Relaxed crystal structures

CdIn2Se4 (I-42m), relaxed in HSE06+D3:
{"group": "I-42m", "cell": {"a": 5.73, "c": 23.437}, "sites": [["Cd", "4e", 0, 0, 0.1262], ["In", "4c", 0, 0.5, 0], ["In", "4d", 0, 0.5, 0.25], ["Se", "8i", 0.2191, 0.2191, 0.3176], ["Se", "8i", 0.2237, 0.2237, 0.5677]]}

Lu2CdSe4 (Fd-3m), relaxed in HSE06+D3:
{"group": "Fd-3m", "origin": 2, "cell": {"a": 11.444}, "sites": [["Cd", "8a", 0.125, 0.125, 0.125], ["Lu", "16d", 0.5, 0.5, 0.5], ["Se", "32e", 0.257, 0.257, 0.257]]}

La2CdSe4 (I-42d), relaxed in HSE06+D3:
{"group": "I-42d", "cell": {"a": 8.681, "c": 9.179}, "sites": [["Cd", "4a", 0, 0, 0], ["La", "8d", 0.6293, 0.25, 0.125], ["Se", "16e", 0.9288, 0.1923, 0.3053]]}

PbLa2Se4 (I-42d), relaxed in HSE06+D3:
{"group": "I-42d", "cell": {"a": 8.96, "c": 8.952}, "sites": [["Pb", "4a", 0, 0, 0], ["La", "8d", 0.633, 0.25, 0.125], ["Se", "16e", 0.924, 0.1724, 0.3038]]}

PbLu2Se4 (I41/amd), relaxed in HSE06+D3:
{"group": "I4_1/amd", "origin": 2, "cell": {"a": 8.996, "c": 9.244}, "sites": [["Pb", "4a", 0, 0.75, 0.125], ["Lu", "8d", 0, 0, 0.5], ["Se", "16h", 0, 0.0615, 0.2089]]}

PbLu2Se4 (Cmcm), relaxed in HSE06+D3:
{"group": "Cmcm", "cell": {"a": 3.999, "b": 13.152, "c": 13.632}, "sites": [["Pb", "4c", 0, 0.3978, 0.25], ["Lu", "8f", 0, 0.1371, 0.0651], ["Se", "4c", 0, 0.0555, 0.25], ["Se", "4b", 0, 0.5, 0], ["Se", "8f", 0, 0.2299, 0.6173]]}

PbLu2Se4 (Cmc21), relaxed in HSE06+D3:
{"group": "Cmc2_1", "cell": {"a": 4.003, "b": 13.203, "c": 13.596}, "sites": [["Pb", "4a", 0, 0.0999, 0], ["Lu", "4a", 0, 0.349, 0.2036], ["Lu", "4a", 0, 0.3742, 0.8341], ["Se", "4a", 0, 0.0177, 0.7834], ["Se", "4a", 0, 0.2569, 0.3856], ["Se", "4a", 0, 0.2823, 0.6504], ["Se", "4a", 0, 0.445, 0.0244]]}

Cu2WSe4 (I-42m), relaxed in HSE06+D3:
{"group": "I-42m", "cell": {"a": 5.499, "c": 10.311}, "sites": [["W", "2a", 0, 0, 0], ["Cu", "4c", 0, 0.5, 0], ["Se", "8i", 0.2413, 0.2413, 0.1365]]}

Au2WSe4 (I-42m), relaxed in HSE06+D3:
{"group": "I-42m", "cell": {"a": 5.785, "c": 10.195}, "sites": [["W", "2a", 0, 0, 0], ["Au", "4c", 0, 0.5, 0], ["Se", "8i", 0.2243, 0.2243, 0.1483]]}

Pb2HfSe4 (Pbam), relaxed in HSE06+D3:
{"group": "Pbam", "cell": {"a": 7.503, "b": 12.472, "c": 3.97}, "sites": [["Hf", "2a", 0, 0, 0], ["Pb", "4h", 0.1114, 0.33, 0.5], ["Se", "4h", 0.2292, 0.0491, 0.5], ["Se", "4g", 0.3866, 0.2996, 0]]}

PbBi2Se4 (R-3m), relaxed in HSE06+D3:
{"group": "R-3m", "cell": {"a": 4.139, "c": 38.403}, "sites": [["Pb", "3a", 0, 0, 0], ["Bi", "6c", 0, 0, 0.4299], ["Se", "6c", 0, 0, 0.1362], ["Se", "6c", 0, 0, 0.2858]]}
